Relaxed structures from a DFT study of an O vacancy near the interface of amorphous HfO2 on amorphous InGa3Zn2O8

They can include metastable forms and reference structures, such as a clean host or a free molecule. Learned potentials proposed many of the starting structures, and made any amorphous part.

A reaction's end (Ga30H2Hf40In10O159Zn20, charge +2), relaxed in r2SCAN:
261
Lattice="11 0 0 0 11 0 0 0 25.96" pbc="T T T"
O 6.354 8.195 0.04
H 8.286 1.546 0.128
Ga 0.88 4.855 0.184
H 7.988 3.687 0.276
O 0.718 1.363 0.441
Ga 1.807 9.331 0.584
O 4.289 10.964 0.642
O 4.547 5.709 0.712
O 0.48 8.072 0.837
O 3.455 8.44 0.899
Zn 4.774 1.86 0.999
O 10.273 5.835 0.967
O 7.694 10.058 1.227
In 9.948 2.433 1.271
Zn 7.324 0.89 1.697
O 1.851 5.501 1.666
O 7.194 5.828 1.737
In 9.779 9.778 1.848
Zn 7.048 7.945 1.893
O 6.295 2.6 2.049
O 1.052 10.356 1.953
Zn 5.734 4.551 2.105
Ga 4.507 9.784 2.107
Ga 1.499 1.254 2.203
O 3.22 2.023 2.222
Ga 0.533 6.756 2.272
O 8.975 7.81 2.344
O 9.361 0.823 2.485
O 0.661 3.025 2.487
O 8.855 3.708 2.511
In 3.493 6.754 2.467
Ga 8.91 5.593 2.554
Zn 2.675 3.838 2.742
O 5.235 8.091 2.861
O 5.784 0.062 2.984
O 1.736 7.85 3.13
O 4.278 4.91 3.377
O 3.343 10.171 3.475
O 10.607 5.793 3.564
Zn 7.573 2.828 3.653
Zn 4.098 0.986 3.776
Ga 1.505 9.64 3.754
Ga 0.239 4.104 3.987
O 10.321 9.618 3.984
O 1.192 0.735 4.091
O 8.195 6.036 4.295
In 10.107 0.774 4.549
In 9.068 7.94 4.522
Ga 6.76 10.65 4.476
O 1.965 4.331 4.592
Ga 5.44 7.886 4.735
O 7.107 8.879 4.661
O 8.029 0.991 4.923
O 3.505 6.93 4.864
O 10.251 2.976 5.045
O 6.567 3.566 5.055
Ga 3.546 5.085 5.194
O 3.678 1.982 5.29
Ga 7.22 5.173 5.554
O 1.629 9.3 5.6
O 5.904 6.426 5.713
O 5.877 0.241 5.972
In 1.917 1.224 6.061
Zn 5.067 2.892 6.204
Ga 2.781 8.026 6.151
O 4.596 8.689 6.356
O 9.753 7.892 6.468
O 10.838 0.316 6.561
Zn 0.041 9.295 6.721
Ga 7.474 1.099 6.783
Ga 10.441 3.391 6.834
O 4.121 4.541 6.86
Ga 4.762 10.376 7.132
O 1.062 2.652 7.324
O 10.544 5.146 7.294
O 7.946 5.173 7.268
Zn 5.678 7.201 7.428
O 3.046 10.995 7.408
O 6.332 2.322 7.571
O 9.095 2.293 7.576
Ga 9.124 6.607 7.633
O 2.045 7.433 7.719
O 8.344 10.732 7.76
Ga 9.949 0.606 8.229
O 7.423 7.637 8.228
Zn 0.931 5.883 8.294
O 5.817 10.42 8.612
In 7.701 3.602 8.689
O 0.397 9.839 8.67
Ga 4.218 4.664 8.806
O 4.559 6.649 8.894
Ga 7.462 9.413 8.855
Ga 2.213 10.335 8.928
Zn 1.775 2.665 9.034
O 3.781 2.861 9.14
Zn 5.482 1.527 9.182
O 10.214 6.907 9.213
Ga 2.866 7.391 9.46
O 6.024 4.618 9.608
O 2.377 5.468 9.602
O 3.49 9.175 9.572
O 1.959 0.781 9.985
Ga 10.723 8.704 10.026
O 9.925 1.013 10.055
O 7.188 2.043 10.087
O 8.949 9.342 10.128
In 6.338 6.642 10.203
O 8.873 4.164 10.448
O 6.432 8.831 10.482
O 1.353 7.862 10.597
Ga 9.565 5.877 10.681
Ga 4.878 9.884 10.695
O 4.855 0.705 10.787
O 1.137 3.149 10.771
Ga 8.314 0.924 11.015
Zn 0.506 0.467 11.171
In 3.337 2.004 11.205
O 8.162 6.868 11.193
Ga 1.852 4.816 11.417
Zn 7.221 3.47 11.554
O 3.554 4.037 11.672
O 10.987 5.337 11.685
Ga 7.956 8.808 11.69
O 5.081 6.701 11.869
O 0.087 9.623 11.854
In 10.274 3.142 12.007
O 7.697 10.68 12.216
O 4.517 9.377 12.405
O 8.354 2.101 12.504
Ga 4.743 5.074 12.514
Ga 1.147 8.067 12.491
O 2.111 6.349 12.814
O 2.835 0.968 12.939
O 10.998 1.306 12.856
O 6.234 4.125 12.984
Zn 5.693 8.064 13.201
O 1.303 3.759 13.335
O 10.592 7.437 13.398
O 7.591 8.255 13.384
Zn 10.351 10.407 13.466
Zn 3.458 10.24 13.64
O 9.709 4.206 13.791
Hf 0.24 5.546 13.853
Hf 7.416 0.816 14.078
Hf 1.595 1.99 14.093
O 2.113 8.639 14.064
O 4.275 5.25 14.354
Zn 8.929 7.492 14.526
O 5.737 2.024 14.7
Hf 3.173 6.933 14.695
O 8.897 10.675 14.746
Hf 5.688 4.012 15.036
O 4.911 7.952 14.978
O 0.463 10.717 15.072
O 8.492 2.146 15.332
O 6.106 10.622 15.283
O 1.648 5.688 15.351
O 3.078 2.505 15.494
O 3.272 10.615 15.536
O 7.275 5.076 15.589
O 10.051 5.976 15.599
O 0.478 2.106 15.793
Hf 9.085 4.122 15.764
Hf 9.936 0.837 16.107
Hf 4.601 0.998 16.102
O 7.942 7.902 16.149
Hf 1.565 9.456 16.141
Hf 6.158 8.865 16.415
O 2.695 7.667 16.603
O 10.983 8.116 16.716
O 5.389 3.929 17.033
O 10.934 4.102 17.004
Hf 0.663 6.209 17.046
Hf 1.832 2.985 17.148
O 10.074 10.389 17.534
O 5.93 1.202 17.632
O 5.465 7.18 17.552
O 8.423 4.266 17.695
Hf 9.121 8.495 17.731
Hf 6.824 5.618 17.784
O 9.5 1.827 17.904
O 3.467 1.851 17.889
O 4.927 9.704 17.945
O 7.468 9.69 17.918
O 2.12 10.097 17.906
O 2.155 4.819 18.007
Hf 3.679 8.067 18.419
O 1.012 1.827 18.62
O 8.23 6.836 18.662
Hf 5.252 2.838 18.796
Hf 10.042 3.641 18.848
O 10.747 5.752 18.883
O 1.645 7.51 18.986
Hf 6.364 10.91 19.202
Hf 10.026 0.42 19.271
Hf 2.621 0.5 19.306
O 6.036 4.765 19.41
O 10.125 8.426 19.548
O 3.813 6.435 19.658
O 6.876 2.093 19.83
Hf 1.766 5.614 19.899
O 4.577 0.92 20.014
O 3.231 9.402 20.105
O 8.319 10.796 20.137
O 8.818 4.519 20.209
O 0.733 10.78 20.186
O 4.112 3.432 20.398
O 0.679 3.917 20.351
Hf 9.463 6.491 20.393
O 9.763 2.096 20.527
Hf 0.968 8.762 20.485
O 6.113 9.729 20.949
Hf 4.718 5.296 21.132
O 2.299 1.583 21.17
Hf 7.669 3.234 21.254
O 0.397 6.801 21.263
O 8.044 7.664 21.29
Hf 0.503 2.319 21.528
O 2.642 5.582 21.739
Hf 8.069 9.607 21.794
Hf 4.141 1.979 21.947
Hf 4.353 9.034 21.852
O 10.205 9.481 21.941
O 6.62 4.843 21.951
O 5.285 7.156 21.976
O 2.268 8.446 22.176
O 9.144 5.644 22.414
O 6.187 2.1 22.505
O 4.224 10.951 22.553
O 4.215 3.929 22.875
Hf 7.215 6.608 22.855
Hf 1.612 6.759 23.043
O 8.575 2.88 23.09
O 0.383 3.491 23.146
O 0.357 0.94 23.268
O 7.182 8.607 23.474
O 8.593 10.756 23.539
Hf 10.611 10.136 23.729
Hf 9.643 4.426 23.91
O 3.103 1.688 24.02
O 0.291 8.19 23.964
O 4.32 8.926 24.037
Hf 6.95 2.122 24.313
O 5.76 5.937 24.396
O 3.086 6.35 24.403
O 0.314 5.784 24.522
Hf 3.833 10.841 24.569
Hf 1.233 2.183 24.668
Hf 4.117 4.462 24.743
O 8.523 6.409 24.67
O 6.173 0.302 24.773
O 1.899 10.252 24.964
Hf 7.452 9.775 25.116
O 5.361 2.928 25.339
O 7.903 3.895 25.292
Hf 4.585 7.428 25.343
O 2.307 3.825 25.44
Hf 10.181 7.338 25.397
O 9.535 9.356 25.484
O 10.63 3.5 25.574
Zn 7.076 5.767 25.821

A reaction's end (Ga30H2Hf40In10O159Zn20, charge +2), relaxed in r2SCAN:
261
Lattice="11 0 0 0 11 0 0 0 25.96" pbc="T T T"
Ga 0.932 4.886 0.15
O 6.297 8.422 0.158
O 0.719 1.427 0.507
O 4.364 -0.001 0.628
Ga 1.784 9.316 0.591
O 4.527 5.762 0.772
O 0.429 8.087 0.83
O 3.451 8.463 0.904
O 7.918 10.561 0.92
Zn 4.767 1.916 0.952
O 10.208 5.865 1.027
In 10.004 2.65 1.372
O 1.816 5.531 1.664
O 7.201 5.755 1.684
In 9.757 9.896 1.821
Zn 7.221 0.968 1.892
Zn 6.961 7.735 1.86
O 1.021 10.37 1.947
O 6.258 2.617 2.133
Ga 4.518 9.767 2.067
Ga 1.509 1.278 2.22
O 3.236 2.043 2.221
Zn 5.703 4.566 2.158
Ga 0.508 6.785 2.266
O 8.834 7.995 2.314
O 9.369 0.993 2.498
In 3.464 6.771 2.473
O 0.71 3.096 2.577
Ga 8.894 5.611 2.571
O 8.902 3.758 2.7
Zn 2.666 3.843 2.814
O 5.229 8.074 2.883
O 5.824 10.995 3.011
O 1.718 7.882 3.115
O 4.255 4.931 3.415
O 3.345 10.193 3.427
O 10.571 5.892 3.613
Ga 1.506 9.67 3.738
Zn 4.104 0.99 3.757
Zn 7.603 2.837 3.752
O 10.273 9.695 3.967
O 1.2 0.751 4.088
Ga 0.223 4.199 4.054
O 8.101 6.129 4.25
In 9.035 8.008 4.494
In 10.11 0.836 4.553
O 1.948 4.417 4.65
Ga 6.747 10.642 4.554
Ga 5.412 7.892 4.757
O 7.071 8.884 4.782
O 8.018 1.009 4.948
O 3.486 6.979 4.869
O 10.264 3.016 5.086
O 6.545 3.615 5.08
Ga 3.549 5.141 5.234
O 3.675 2.005 5.264
Ga 7.207 5.224 5.555
O 1.616 9.334 5.586
O 5.842 6.419 5.742
O 5.853 0.294 6.005
In 1.921 1.25 6.06
Zn 5.049 2.91 6.213
Ga 2.765 8.068 6.163
O 9.755 7.911 6.437
O 4.579 8.718 6.381
O 10.836 0.345 6.559
Zn 0.021 9.326 6.703
Ga 7.474 1.132 6.816
Ga 10.448 3.41 6.874
O 4.093 4.545 6.888
Ga 4.755 10.398 7.162
O 1.068 2.66 7.344
O 7.966 5.199 7.251
O 10.557 5.17 7.304
O 3.037 0.019 7.411
Zn 5.679 7.242 7.446
O 9.093 2.312 7.596
O 6.328 2.359 7.582
Ga 9.136 6.639 7.623
O 2.043 7.457 7.727
O 8.347 10.752 7.764
Ga 9.957 0.619 8.236
O 7.434 7.659 8.216
Zn 0.944 5.899 8.307
O 5.825 10.443 8.627
In 7.698 3.637 8.693
O 0.39 9.857 8.663
Ga 4.212 4.679 8.823
O 4.563 6.672 8.907
Ga 7.468 9.427 8.856
Ga 2.206 10.348 8.926
Zn 1.79 2.67 9.047
Zn 5.487 1.558 9.199
O 3.791 2.867 9.153
O 10.219 6.93 9.212
Ga 2.875 7.409 9.465
O 6.021 4.636 9.609
O 2.39 5.476 9.609
O 3.496 9.198 9.559
O 1.965 0.786 9.994
Ga 10.726 8.716 10.024
O 9.933 1.025 10.06
O 7.197 2.066 10.089
O 8.951 9.361 10.127
In 6.337 6.65 10.216
O 8.876 4.18 10.445
O 6.432 8.832 10.476
O 1.363 7.872 10.593
Ga 9.574 5.889 10.679
Ga 4.885 9.898 10.69
O 4.873 0.717 10.801
O 1.146 3.156 10.777
Ga 8.315 0.933 11.009
Zn 0.512 0.468 11.176
In 3.348 2.006 11.212
O 8.17 6.881 11.185
Ga 1.864 4.82 11.43
Zn 7.241 3.477 11.573
O 3.568 4.036 11.677
O 10.99 5.342 11.684
Ga 7.957 8.819 11.683
O 0.091 9.617 11.845
O 5.087 6.691 11.884
In 10.283 3.142 12.005
O 7.679 10.689 12.2
O 4.511 9.368 12.391
O 8.371 2.099 12.5
Ga 4.761 5.063 12.529
Ga 1.155 8.057 12.487
O 2.116 6.34 12.809
O 2.841 0.954 12.932
O 0.009 1.303 12.859
O 6.253 4.122 13.008
Zn 5.696 8.07 13.198
O 1.311 3.764 13.329
O 10.599 7.434 13.399
O 7.594 8.261 13.373
Zn 10.361 10.393 13.459
Zn 3.45 10.22 13.631
O 9.715 4.197 13.791
Hf 0.24 5.54 13.859
Hf 7.42 0.801 14.071
Hf 1.61 1.994 14.078
O 2.121 8.619 14.058
O 4.28 5.23 14.365
Zn 8.942 7.498 14.508
O 5.75 2.012 14.7
Hf 3.181 6.915 14.693
O 8.9 10.656 14.724
O 4.92 7.929 14.972
Hf 5.686 3.992 15.061
O 0.466 10.677 15.064
O 8.505 2.127 15.319
O 1.657 5.671 15.349
O 6.111 10.595 15.269
O 3.105 2.503 15.47
O 3.268 10.59 15.526
O 7.278 5.044 15.628
O 10.059 5.955 15.604
O 0.503 2.074 15.775
Hf 9.098 4.099 15.77
Hf 9.95 0.81 16.087
Hf 4.6 0.966 16.077
O 7.963 7.894 16.124
Hf 1.568 9.427 16.143
Hf 6.169 8.828 16.407
O 2.716 7.643 16.603
O 0.002 8.082 16.719
O 10.954 4.075 16.988
Hf 1.851 2.967 17.126
O 5.388 3.915 17.069
Hf 0.683 6.18 17.057
O 10.072 10.351 17.502
O 5.905 1.151 17.61
O 5.501 7.124 17.552
O 8.452 4.218 17.709
Hf 9.13 8.457 17.718
Hf 6.845 5.548 17.82
O 3.462 1.813 17.861
O 9.524 1.793 17.871
O 4.932 9.646 17.938
O 7.47 9.65 17.91
O 2.109 10.084 17.902
O 2.174 4.785 18.006
Hf 3.709 8.007 18.421
O 1.023 1.825 18.598
O 8.254 6.79 18.648
Hf 5.228 2.778 18.799
Hf 10.094 3.598 18.846
O 10.782 5.705 18.892
O 1.677 7.455 18.982
Hf 10.026 0.379 19.244
Hf 6.361 10.87 19.183
Hf 2.598 0.484 19.291
O 6.143 4.633 19.489
O 10.147 8.38 19.527
O 3.857 6.365 19.648
O 6.877 2.003 19.764
Hf 1.788 5.562 19.91
O 4.547 0.902 20.004
O 3.237 9.347 20.098
O 8.325 10.739 20.104
O 8.88 4.5 20.215
O 0.729 10.741 20.161
O 4.081 3.423 20.391
O 0.699 3.879 20.387
Hf 9.489 6.468 20.406
O 9.792 2.054 20.458
Hf 0.99 8.726 20.469
O 6.102 9.699 20.931
Hf 7.598 3.269 21.128
O 2.253 1.549 21.172
Hf 4.715 5.276 21.175
O 0.423 6.776 21.264
O 8.019 7.601 21.265
Hf 0.461 2.279 21.558
Hf 8.061 9.546 21.741
O 2.657 5.587 21.755
Hf 4.088 1.962 21.94
Hf 4.351 9.012 21.863
O 10.217 9.407 21.899
O 6.606 4.834 22.013
O 5.258 7.129 22.017
O 2.268 8.449 22.192
O 6.128 2.159 22.385
O 9.158 5.661 22.44
O 4.219 10.939 22.553
O 8.597 2.838 22.878
O 4.189 3.927 22.888
Hf 7.244 6.575 22.898
Hf 1.617 6.762 23.063
O 0.392 3.44 23.188
O 0.337 0.903 23.31
O 8.583 10.707 23.429
O 7.167 8.563 23.454
Hf 10.584 10.076 23.682
Hf 9.598 4.345 23.897
O 3.108 1.681 24.02
O 0.305 8.17 23.978
O 4.353 8.93 24.059
Hf 6.93 2.22 24.162
O 3.108 6.382 24.428
O 0.313 5.777 24.534
O 5.811 5.925 24.498
Hf 3.84 10.834 24.577
O 6.225 0.411 24.705
Hf 1.245 2.157 24.695
Hf 4.11 4.495 24.741
O 8.495 6.317 24.716
Hf 7.424 9.821 25.038
O 1.918 10.28 25
H 9.251 1.47 25.15
O 8.053 3.653 25.171
O 5.384 3.005 25.343
Hf 10.135 7.306 25.388
Hf 4.662 7.428 25.374
O 9.477 9.282 25.384
O 2.337 3.813 25.452
O 10.677 3.531 25.602
H 8.944 1.015 25.668
Zn 7.192 5.261 25.801

A reaction's end (Ga30H2Hf40In10O159Zn20, charge +2), relaxed in HSE06:
261
Lattice="11 0 0 0 11 0 0 0 25.96" pbc="T T T"
H 8.384 0.409 0.316
O 5.973 8.7 0.373
O 0.673 1.328 0.451
Ga 1.675 9.308 0.489
O 4.296 0.027 0.623
O 0.39 7.984 0.661
O 4.428 5.756 0.794
O 7.882 10.691 0.783
O 9.821 6.003 0.879
O 3.296 8.435 0.906
Zn 4.712 1.913 0.975
In 9.873 2.491 1.2
O 1.693 5.468 1.599
O 7.08 5.773 1.691
In 9.774 9.847 1.803
Zn 6.845 7.743 1.872
O 0.939 10.292 1.913
Zn 7.14 0.946 2.024
Ga 4.503 9.693 1.968
Zn 5.595 4.559 2.14
Ga 0.367 6.736 2.088
Ga 1.416 1.216 2.19
O 3.14 1.989 2.209
O 6.156 2.603 2.189
O 8.652 8.18 2.364
O 9.278 0.871 2.508
O 0.576 2.967 2.505
Ga 8.788 5.524 2.5
In 3.323 6.733 2.52
O 8.845 3.671 2.575
Zn 2.555 3.757 2.806
O 5.097 7.989 2.917
O 5.798 10.892 3.005
O 1.558 7.781 3.072
O 3.283 10.114 3.329
O 4.114 4.884 3.403
O 10.485 5.787 3.424
Zn 3.987 0.896 3.719
Ga 1.448 9.578 3.705
Zn 7.592 2.859 3.756
Ga 0.088 4.099 3.925
O 10.281 9.629 3.992
O 1.148 0.692 4.071
O 8.086 6.082 4.223
In 10.058 0.764 4.532
In 8.952 7.996 4.475
O 1.8 4.326 4.606
Ga 6.683 10.582 4.577
Ga 5.33 7.839 4.762
O 6.986 8.828 4.819
O 3.376 6.902 4.898
O 7.966 0.939 4.954
O 10.155 2.973 5.043
O 6.531 3.598 5.09
O 3.633 1.936 5.241
Ga 3.385 5.062 5.217
Ga 7.17 5.219 5.545
O 1.59 9.286 5.564
O 5.797 6.389 5.747
O 5.799 0.253 6.019
In 1.875 1.202 6.029
Zn 5.007 2.881 6.175
Ga 2.707 8.021 6.18
O 9.696 7.87 6.411
O 4.513 8.675 6.376
O 10.774 0.304 6.546
Zn 10.974 9.293 6.658
Ga 7.418 1.104 6.803
Ga 10.412 3.377 6.821
O 3.998 4.494 6.857
O 7.94 5.181 7.236
Ga 4.701 10.353 7.162
O 1.012 2.598 7.314
O 10.526 5.121 7.307
Zn 5.651 7.223 7.444
O 2.988 10.985 7.393
O 6.285 2.335 7.575
O 9.049 2.297 7.574
Ga 9.115 6.601 7.61
O 1.997 7.416 7.742
O 8.281 10.738 7.776
Ga 9.893 0.61 8.203
O 7.397 7.63 8.233
Zn 0.901 5.866 8.317
O 0.366 9.807 8.648
O 5.765 10.381 8.633
In 7.67 3.619 8.671
Ga 4.184 4.671 8.795
O 4.526 6.65 8.907
Ga 7.437 9.396 8.858
Ga 2.16 10.327 8.909
Zn 1.757 2.648 9.017
Zn 5.451 1.57 9.204
O 3.751 2.876 9.163
O 10.185 6.893 9.208
Ga 2.833 7.383 9.465
O 6.004 4.64 9.564
O 2.36 5.459 9.623
O 3.437 9.173 9.558
O 1.93 0.771 9.971
O 9.887 0.989 10.023
Ga 10.708 8.682 10.009
O 7.165 2.076 10.096
O 8.94 9.322 10.123
In 6.317 6.636 10.213
O 8.858 4.173 10.429
O 6.417 8.823 10.486
O 1.32 7.835 10.61
Ga 4.854 9.889 10.642
Ga 9.549 5.874 10.686
O 4.813 0.706 10.776
O 1.122 3.144 10.762
Ga 8.301 0.962 11.011
Zn 0.458 0.452 11.129
In 3.293 1.992 11.202
O 8.145 6.866 11.189
Ga 1.846 4.789 11.427
Zn 7.252 3.503 11.555
O 3.546 4.007 11.713
O 10.963 5.319 11.709
Ga 7.944 8.831 11.673
O 5.081 6.65 11.884
O 0.088 9.603 11.869
In 10.282 3.169 12.052
O 7.699 10.713 12.209
O 4.479 9.346 12.344
O 8.376 2.129 12.501
Ga 1.137 8.042 12.499
Ga 4.74 5.034 12.553
O 10.99 1.308 12.815
O 2.117 6.329 12.832
O 2.816 0.958 12.928
O 6.28 4.151 13.003
Zn 5.678 8.067 13.152
O 1.293 3.729 13.322
O 10.601 7.396 13.425
O 7.576 8.282 13.359
Zn 10.419 10.444 13.474
Zn 3.461 10.235 13.59
O 9.729 4.206 13.871
Hf 0.277 5.517 13.889
Hf 7.448 0.828 14.085
Hf 1.56 1.944 14.098
O 2.109 8.616 14.075
O 4.351 5.231 14.409
Zn 8.931 7.486 14.455
O 5.754 2.055 14.734
Hf 3.211 6.916 14.697
O 8.969 10.714 14.731
O 4.948 7.938 14.958
Hf 5.832 4.04 15.053
O 0.602 10.874 15.067
O 6.154 10.635 15.237
O 8.48 2.158 15.363
O 1.722 5.644 15.364
O 3.021 2.394 15.513
O 3.356 10.557 15.502
O 0.363 2.301 15.726
O 7.419 5.056 15.679
O 10.169 5.926 15.674
Hf 9.238 4.073 15.881
Hf 9.977 0.896 16.096
Hf 4.631 0.977 16.098
O 8.019 7.911 16.097
Hf 1.636 9.48 16.12
Hf 6.213 8.866 16.361
O 2.74 7.655 16.6
O 0.069 8.134 16.673
O 5.485 4.026 17.078
Hf 0.781 6.228 17.059
Hf 1.868 2.994 17.152
O 0.031 4.118 17.151
O 10.193 10.422 17.474
O 6.003 1.247 17.583
O 5.563 7.209 17.558
Hf 9.207 8.558 17.627
O 8.527 4.332 17.84
Hf 6.878 5.612 17.8
O 7.561 9.75 17.792
O 3.561 1.885 17.887
O 9.59 1.878 17.893
O 5.003 9.74 17.857
O 2.265 10.043 17.89
O 2.261 4.827 18.012
Hf 3.751 8.101 18.421
O 1.114 1.728 18.528
O 8.298 6.928 18.636
Hf 5.34 2.838 18.793
O 10.858 5.779 18.904
Hf 10.127 3.681 18.966
O 1.736 7.523 19.009
Hf 6.472 10.931 19.118
Hf 10.164 0.444 19.227
Hf 2.75 0.478 19.279
O 6.225 4.735 19.509
O 10.204 8.489 19.47
O 3.912 6.424 19.646
O 6.983 2.129 19.801
Hf 1.861 5.623 19.904
O 4.702 0.93 19.981
O 8.418 10.807 20.05
O 3.36 9.407 20.104
O 0.868 10.785 20.143
Hf 9.547 6.652 20.242
O 0.834 3.88 20.326
O 4.235 3.43 20.414
O 9.948 2.091 20.463
O 9.063 4.649 20.525
Hf 1.067 8.794 20.514
O 6.205 9.642 20.726
O 2.428 1.552 21.131
Hf 7.628 3.361 21.241
Hf 4.79 5.303 21.155
O 0.427 6.812 21.275
Hf 0.643 2.279 21.533
O 8.257 7.597 21.505
O 2.71 5.604 21.741
Hf 8.131 9.604 21.674
O 10.326 9.518 21.837
Hf 4.516 9.045 21.87
Hf 4.251 1.963 21.951
O 5.269 7.121 22.018
O 6.721 4.982 22.064
O 2.355 8.457 22.15
O 6.27 2.216 22.493
O 4.433 10.944 22.543
O 8.702 2.827 22.912
O 4.295 3.947 22.875
Hf 1.666 6.791 23.045
Hf 7.117 6.78 23.04
O 0.414 0.911 23.237
O 0.582 3.4 23.175
O 6.755 8.867 23.161
O 8.64 10.566 23.433
O 9.079 5.975 23.523
Hf 10.673 10.099 23.681
O 0.302 8.176 23.893
O 3.209 1.627 23.954
Hf 9.764 4.192 23.971
O 4.244 8.88 24.071
Hf 7.062 2.192 24.314
O 3.107 6.323 24.446
O 0.413 5.772 24.535
O 5.804 6.008 24.573
Hf 3.982 10.823 24.566
O 6.262 0.342 24.703
Hf 1.351 2.037 24.686
Hf 4.227 4.484 24.729
O 7.933 7.505 25.009
Hf 7.459 9.585 24.956
O 1.92 10.345 24.951
O 8.079 3.879 25.129
Hf 9.991 7.277 25.195
O 5.463 2.987 25.371
O 2.497 3.683 25.433
Hf 4.523 7.449 25.475
O 9.606 9.425 25.455
O 10.82 3.53 25.612
H 8.75 1.641 25.731
Zn 7.339 5.508 25.778
Ga 1.16 4.841 25.941
